Relaxed surfaces of Zr2Ga (I4/mcm)

Miller indices refer to the conventional cell with roughly a = 6.7 Å, c = 5.5 Å. A slab's termination, or an adsorbate's site, needn't be the most stable one. Unless it was free, the lattice is the bulk crystal's, which may come from another functional.

A (211) slab (10 Ga and 20 Zr atoms), relaxed in r2SCAN:
30
Lattice="5.4633 0 0 1.3996 8.5169 0 0 0 26.8113" pbc="T T F"
Ga 2.233 7.555 7.552
Zr 4.848 3.787 7.93
Zr 2.051 1.61 8.1
Zr 4.916 7.123 8.308
Zr 1.98 4.872 8.628
Ga 4.815 1.032 8.671
Ga 3.415 2.965 10.175
Zr 2.146 7.619 10.402
Zr 4.82 5.411 10.683
Zr 0.693 2.485 10.842
Zr 3.324 0.263 11.123
Ga 2.087 4.933 11.467
Ga 6.174 6.856 12.778
Zr 3.536 2.993 13.012
Zr 0.71 0.791 13.272
Zr 3.443 6.375 13.539
Zr 6.081 4.174 13.799
Ga 3.443 0.31 14.034
Ga 2.067 2.234 15.345
Zr 6.293 6.904 15.688
Zr 3.46 4.682 15.969
Zr 4.797 1.755 16.129
Zr 3.408 8.064 16.41
Ga 0.739 4.202 16.637
Ga 4.802 6.134 18.141
Zr 2.174 2.295 18.183
Zr 4.701 0.043 18.503
Zr 2.103 5.557 18.711
Zr 4.769 3.379 18.881
Ga 3.32 8.128 19.259

A (101) slab (8 Ga and 16 Zr atoms), relaxed in r2SCAN:
24
Lattice="5.4633 0 0 1.3546 5.2927 0 0 0 30.5937" pbc="T T F"
Zr 4.787 4.827 7.697
Ga 0.647 0.422 7.799
Zr 2.048 2.877 8.425
Zr 4.681 2.282 9.592
Ga 6.162 4.739 10.063
Zr 2.083 0.286 10.362
Zr 2.05 2.881 11.743
Ga 4.778 3.705 12.122
Zr 4.895 0.864 12.556
Zr 1.98 0.217 13.818
Ga 3.439 2.667 14.248
Zr 6.169 3.485 14.632
Zr 4.802 0.792 15.961
Ga 2.069 1.609 16.346
Zr 3.528 4.059 16.775
Zr 6.077 3.412 18.037
Ga 0.73 0.571 18.471
Zr 3.458 1.395 18.85
Zr 3.426 3.99 20.232
Ga 6.164 4.83 20.531
Zr 0.828 1.994 21.001
Zr 3.46 1.399 22.168
Ga 4.861 3.854 22.795
Zr 2.076 4.742 22.897

A (112) slab (10 Ga and 20 Zr atoms), relaxed in r2SCAN:
30
Lattice="5.4633 0 0 0 9.4757 0 0 0 25.8898" pbc="T T F"
Zr 2.009 2.369 7.824
Ga 0.594 0.019 8.193
Ga 0.594 4.719 8.193
Zr 3.369 5.527 8.368
Zr 3.369 8.686 8.368
Zr 4.629 2.369 9.088
Zr 0.716 7.107 9.779
Ga 4.806 -0.001 10.631
Zr 2.075 0.894 10.584
Zr 2.075 3.844 10.584
Ga 4.806 4.738 10.631
Zr 3.317 7.107 11.18
Zr 4.889 2.369 12.253
Ga 3.431 4.781 12.945
Zr 0.7 5.704 12.945
Zr 0.7 8.509 12.945
Ga 3.431 9.432 12.945
Zr 1.974 2.369 13.637
Zr 3.546 7.107 14.71
Ga 2.057 -0.001 15.259
Zr 4.788 0.894 15.306
Zr 4.788 3.844 15.306
Ga 2.057 4.738 15.259
Zr 0.683 7.107 16.111
Zr 2.234 2.369 16.802
Zr 3.494 5.527 17.521
Zr 3.494 8.686 17.521
Ga 0.806 0.019 17.696
Ga 0.806 4.719 17.696
Zr 4.854 2.369 18.066

A (213) slab (14 Ga and 28 Zr atoms), relaxed in r2SCAN:
42
Lattice="5.4633 0 0 1.3546 14.408 0 0 0 25.085" pbc="T T F"
Ga 1.929 0.417 7.47
Zr 4.66 1.284 7.796
Zr 1.615 12.659 7.972
Ga 1.983 5.268 8.24
Zr 3.399 7.653 8.219
Zr 4.772 4.376 8.254
Ga 1.934 9.967 8.915
Zr 4.679 10.821 9.344
Zr 2.123 2.614 9.403
Zr 6.055 7.466 9.533
Zr 4.727 13.729 9.759
Ga 0.658 0.202 9.89
Ga 0.738 4.84 10.612
Zr 3.474 5.759 10.703
Zr 4.693 2.434 10.829
Zr 2.089 12.02 10.985
Zr 3.434 8.673 11.137
Ga 6.174 9.573 11.416
Ga 6.132 14.247 12.189
Zr 2.039 0.753 12.326
Zr 4.635 11.772 12.467
Zr 0.828 6.923 12.618
Zr 2.07 3.535 12.759
Ga 4.795 4.449 12.896
Ga 4.752 9.122 13.669
Zr 2.03 10.022 13.948
Zr 3.374 6.675 14.1
Zr 4.879 1.854 14.256
Zr 1.99 12.937 14.382
Ga 4.725 13.856 14.473
Ga 3.451 4.086 15.195
Zr 0.736 4.967 15.326
Zr 4.872 11.23 15.552
Zr 1.985 1.674 15.682
Zr 0.784 7.875 15.741
Ga 3.529 8.729 16.17
Ga 3.481 13.428 16.845
Zr 6.154 14.32 16.831
Zr 2.064 11.043 16.866
Zr 3.848 6.037 17.113
Zr 4.912 3.004 17.289
Ga 2.18 3.871 17.615

A (312) slab (14 Ga and 28 Zr atoms), relaxed in r2SCAN:
42
Lattice="5.4633 0 0 0.045 13.373 0 0 0 26.3134" pbc="T T F"
Zr 3.418 3.348 7.68
Zr 0.743 5.396 7.803
Ga 0.642 2.546 8.044
Ga 3.55 9.19 8.175
Zr 3.351 6.347 8.706
Zr 0.773 8.607 8.83
Zr 4.812 11.563 9.235
Zr 2.071 0.443 9.463
Ga 2.107 10.924 9.661
Ga 4.821 4.191 9.892
Zr 4.671 1.371 10.328
Zr 2.094 3.533 10.433
Zr 0.713 6.504 10.85
Zr 3.522 8.713 10.989
Ga 3.437 5.869 11.506
Ga 0.701 12.546 11.533
Zr 0.617 9.723 11.915
Zr 3.441 11.926 12.093
Zr 2.054 1.464 12.516
Zr 4.879 3.679 12.683
Ga 4.785 0.831 13.158
Ga 2.077 7.52 13.155
Zr 1.983 4.672 13.63
Zr 4.809 6.888 13.797
Zr 3.466 9.798 14.221
Zr 0.828 12.001 14.399
Ga 3.426 2.482 14.807
Ga 0.744 9.178 14.78
Zr 3.386 13.011 15.325
Zr 0.687 1.847 15.463
Zr 4.769 4.818 15.88
Zr 2.191 6.98 15.986
Ga 2.042 4.16 16.421
Ga 4.801 10.8 16.652
Zr 4.792 7.908 16.85
Zr 2.096 10.161 17.078
Zr 0.671 13.118 17.484
Zr 3.512 2.004 17.607
Ga 3.358 12.534 18.138
Ga 0.758 5.805 18.27
Zr 0.656 2.955 18.511
Zr 3.445 5.003 18.634

A (312) slab (14 Ga and 28 Zr atoms), relaxed in r2SCAN:
42
Lattice="5.4633 0 0 0.045 13.373 0 0 0 26.7013" pbc="T T F"
Ga 0.693 12.537 7.54
Zr 0.429 9.766 8.198
Zr 3.394 12.014 8.282
Zr 2.005 1.525 8.633
Zr 4.823 3.715 8.855
Ga 4.774 0.883 9.112
Ga 1.972 7.538 9.051
Zr 1.991 4.672 9.748
Zr 4.689 6.966 9.84
Zr 3.418 9.839 10.192
Zr 0.809 12.024 10.328
Ga 0.701 9.202 10.845
Ga 3.401 2.495 10.909
Zr 3.333 13.063 11.358
Zr 0.671 1.911 11.506
Zr 4.818 4.814 11.826
Zr 2.192 6.997 11.96
Ga 4.801 10.858 12.53
Ga 2.083 4.174 12.559
Zr 4.728 8.016 12.989
Zr 2.078 10.225 13.181
Zr 0.766 13.136 13.521
Zr 3.534 1.972 13.712
Ga 0.716 5.814 14.143
Ga 3.507 12.503 14.171
Zr 0.607 2.991 14.741
Zr 3.444 5.174 14.875
Zr 2.128 8.078 15.196
Zr 4.974 10.298 15.343
Ga 4.862 7.493 15.792
Ga 2.098 0.786 15.856
Zr 2.035 11.338 16.373
Zr 4.844 0.15 16.509
Zr 3.573 3.022 16.861
Zr 0.808 5.316 16.954
Ga 0.827 2.45 17.65
Ga 3.489 9.105 17.589
Zr 3.44 6.273 17.846
Zr 0.794 8.463 18.068
Zr 4.914 11.347 18.42
Zr 2.37 0.222 18.503
Ga 2.151 10.825 19.161

A (110) slab (6 Ga and 12 Zr atoms), relaxed in r2SCAN with the first 6 atoms held:
18
Lattice="5.4407 0 0 2.7204 4.7378 0 0 0 27.7542" pbc="T T F"
Zr 5.441 0.91 12.238
Zr 5.441 3.828 12.238
Zr 2.72 2.369 13.697
Ga 1.36 0 14.607
Ga 4.081 0 14.607
Zr 5.441 2.369 15.516
Zr 2.72 0.951 7.613
Zr 2.72 3.787 7.613
Zr 5.441 2.369 8.763
Ga 1.36 0 9.874
Ga 4.081 0 9.874
Zr 2.72 2.369 10.702
Zr 2.72 0.928 16.987
Zr 2.72 3.81 16.987
Zr 5.441 2.369 18.4
Ga 1.36 0 19.406
Ga 4.081 0 19.406
Zr 2.72 2.369 19.96

A (431) slab (16 Ga and 32 Zr atoms), relaxed in r2SCAN:
48
Lattice="5.4633 0 0 1.4445 17.1802 0 0 0 25.2064" pbc="T T F"
Ga 3.394 15.017 7.747
Zr 3.376 0.275 7.773
Zr 3.428 7.07 8.087
Ga 0.66 0.146 8.283
Zr 6.013 8.253 8.433
Zr 6.107 14.884 8.668
Zr 0.682 5.16 8.795
Ga 4.861 2.465 8.933
Zr 6.281 11.539 9.279
Ga 3.427 4.679 9.514
Zr 3.368 12.86 9.626
Zr 2.088 2.168 9.877
Zr 3.431 9.554 9.994
Ga 2.042 7.047 10.453
Zr 3.598 16.03 10.454
Zr 4.683 0.216 10.81
Ga 6.155 9.269 11.048
Zr 4.778 6.753 11.169
Zr 6.228 13.969 11.41
Zr 4.92 3.382 11.663
Ga 4.797 11.473 11.678
Zr 2.001 4.73 12.059
Ga 3.493 13.795 12.302
Zr 2.082 11.282 12.493
Zr 2.072 1.363 12.714
Ga 2.105 16.03 12.905
Zr 2.153 7.914 13.147
Ga 4.82 1.172 13.529
Zr 4.697 9.263 13.543
Zr 4.834 15.856 13.796
Zr 4.839 5.892 14.037
Ga 3.462 3.376 14.158
Zr 4.934 12.428 14.396
Ga 2.112 5.598 14.753
Zr 2 13.795 14.753
Zr 0.723 3.09 15.212
Zr 2.066 10.477 15.33
Zr 2.23 16.965 15.581
Ga 0.727 7.966 15.693
Zr 3.336 1.106 15.927
Ga 4.756 10.18 16.274
Zr 3.472 7.485 16.412
Zr 4.955 14.941 16.538
Zr 3.604 4.392 16.773
Ga 3.493 12.499 16.923
Zr 0.726 5.575 17.12
Zr 6.241 12.37 17.433
Ga 2.204 14.808 17.459

A (213) slab (14 Ga and 28 Zr atoms), relaxed in r2SCAN:
42
Lattice="5.4633 0 0 1.3546 14.408 0 0 0 25.7429" pbc="T T F"
Ga 0.624 0.062 7.789
Zr 2.038 2.478 7.798
Zr 4.772 13.602 7.961
Ga 0.603 4.785 8.512
Zr 3.381 5.61 8.818
Zr 4.659 2.283 9.027
Zr 2.051 11.996 9.248
Ga 6.113 9.55 9.322
Zr 3.422 8.759 9.379
Zr 2.079 0.635 10.324
Ga 6.165 14.195 10.285
Zr 0.715 6.926 10.469
Zr 4.669 11.777 10.55
Zr 2.082 3.558 10.714
Ga 4.806 4.448 10.9
Ga 4.838 9.172 11.736
Zr 2.105 10.067 11.82
Zr 3.327 6.726 11.852
Zr 4.895 1.876 12.201
Zr 2.054 12.887 12.425
Ga 4.791 13.8 12.556
Ga 3.426 4.123 13.187
Zr 0.7 5.036 13.318
Zr 1.968 1.639 13.542
Zr 6.112 7.856 13.923
Zr 4.891 11.197 13.891
Ga 3.38 8.751 14.007
Ga 3.412 13.475 14.843
Zr 6.135 14.365 15.029
Zr 3.548 6.146 15.193
Zr 2.039 10.997 15.274
Zr 4.783 2.88 15.419
Ga 2.052 3.728 15.457
Ga 2.104 8.373 16.421
Zr 4.796 9.164 16.364
Zr 0.703 5.927 16.494
Zr 2.204 1.232 16.716
Zr 4.837 12.313 16.925
Ga 2.151 13.138 17.231
Zr 3.445 4.321 17.781
Zr 4.825 1.037 17.945
Ga 0.775 3.453 17.953

A (310) slab (10 Ga and 20 Zr atoms), relaxed in r2SCAN:
30
Lattice="5.4407 0 0 2.7204 10.5941 0 0 0 24.2889" pbc="T T F"
Zr 2.72 10.158 7.713
Zr 2.72 6.718 7.79
Ga 1.347 4.161 7.865
Ga 4.094 4.161 7.865
Zr 2.72 1.595 8.194
Zr 5.441 8.768 8.354
Zr 5.441 6.088 9.596
Zr 5.441 2.467 9.723
Ga 4.095 10.583 10.08
Ga 6.786 10.583 10.08
Zr 2.72 8.084 10.28
Zr 2.72 4.524 10.413
Zr 2.72 1.88 11.699
Zr 5.441 8.873 11.952
Ga 4.093 6.356 12.144
Ga 6.788 6.356 12.144
Zr 5.441 3.839 12.337
Zr 5.441 0.239 12.59
Zr 2.72 8.189 13.876
Zr 2.72 4.629 14.009
Ga 1.345 2.13 14.209
Ga 4.095 2.13 14.209
Zr 5.441 10.246 14.566
Zr 5.441 6.625 14.693
Zr 5.441 3.945 15.935
Zr 5.441 0.524 16.094
Ga 4.094 8.552 16.424
Ga 6.788 8.552 16.424
Zr 2.72 5.995 16.499
Zr 2.72 2.555 16.576

A (321) slab (12 Ga and 24 Zr atoms), relaxed in r2SCAN with the first 15 atoms held:
36
Lattice="5.4633 0 0 -1.3096 12.7117 0 0 0 25.3827" pbc="T T F"
Zr 2.054 2.521 10.813
Ga 3.431 5.05 10.848
Zr 0.834 11.826 11.017
Zr 4.674 0.463 11.559
Ga 2.077 7.239 11.728
Zr 3.454 9.767 11.763
Zr -0.655 6.9 12.572
Ga 0.722 9.428 12.607
Zr 4.898 3.492 12.776
Zr 1.965 4.841 13.317
Zr 2.054 1.434 13.521
Ga -0.632 11.617 13.486
Zr 2.099 11.278 14.33
Ga 4.786 1.095 14.366
Zr 2.188 7.871 14.534
Zr 0.721 3.137 7.728
Zr 3.304 4.273 8.175
Ga 0.852 11.223 8.244
Zr 3.392 1.158 8.253
Ga 0.692 0.646 8.984
Zr 3.532 10.909 9.071
Zr 3.559 7.525 9.364
Zr 0.63 8.834 9.842
Zr 0.708 5.434 9.884
Ga 4.781 2.875 10.063
Zr -0.741 9.175 15.056
Zr 4.806 5.803 15.26
Ga 3.441 3.281 15.351
Zr 0.73 2.818 16.048
Ga 2.036 5.434 16.162
Zr -0.526 12.266 16.243
Zr 3.389 0.753 16.716
Zr 2.216 10.121 16.944
Ga 0.758 7.66 17.069
Zr 3.505 7.466 17.568
Ga -0.539 9.901 17.849
